Relaxed point defects in TaSc4C4 (C2/m)

Each is one defect in a periodic cell, named by the atoms that it adds and removes. Nearby atoms may have rearranged, and its site needn't be the most stable one. Unless it was free, the lattice is the bulk crystal's, which may come from another functional.

O in place of one C atom (C23OSc24Ta6, net moment 5.5 μB), relaxed in r2SCAN:
54
Lattice="7.5288 0 -5.3825 0.968 8.2491 5.3062 0.968 -8.2491 5.3062" pbc="T T T"
Ta 5.693 -0.006 -4.06
C 6.597 -1.532 -2.717
C 6.597 1.567 -2.717
Sc 7.611 -3.195 -1.54
Sc 7.612 3.155 -1.504
Sc 4.657 -1.557 -1.421
Ta 7.501 -0.006 -1.373
Sc 4.663 1.556 -1.416
Ta 1.843 0.005 -1.315
C 8.486 -1.598 -0.057
C 2.832 -1.569 -0.025
C 5.668 -0.001 -0.048
C 2.832 1.568 -0.025
Sc 6.656 -1.518 1.296
Ta 3.822 0.005 1.264
Sc 6.67 1.559 1.319
Sc 6.549 -5.094 1.377
Sc 3.722 -3.185 1.422
Sc 1.008 -1.557 1.37
Sc 1.002 1.556 1.365
Sc 3.708 3.192 1.434
Sc 6.55 5.054 1.413
C 4.794 -4.871 2.628
C 1.909 -3.359 2.637
O 7.565 -3.299 2.59
C 4.759 -1.565 2.612
C 1.901 -0.006 2.644
C 7.565 -0.017 2.59
C 4.724 1.542 2.618
C 7.565 3.349 2.59
C 1.839 3.378 2.628
C 4.723 4.89 2.618
C 4.731 8.243 2.612
Sc 2.924 -5.057 3.822
Sc 5.767 -3.165 3.774
Sc 5.74 3.184 3.8
Sc 2.911 5.064 3.833
Sc 2.798 -1.569 3.915
Sc 8.473 -1.518 3.883
Sc 2.793 1.546 3.912
Sc 8.459 1.559 3.86
Ta 5.634 0.001 3.967
C 6.643 -1.598 5.236
C 9.461 -0.001 5.227
C 3.8 -0.005 5.281
C 0.968 1.577 5.301
C 6.632 1.577 5.26
Sc 4.803 -1.569 6.646
Ta 1.967 0.001 6.595
Sc 4.807 1.546 6.65
Sc 1.834 -3.165 6.788
Sc 1.86 3.184 6.762
C 2.842 -1.565 7.949
C 2.877 1.542 7.944
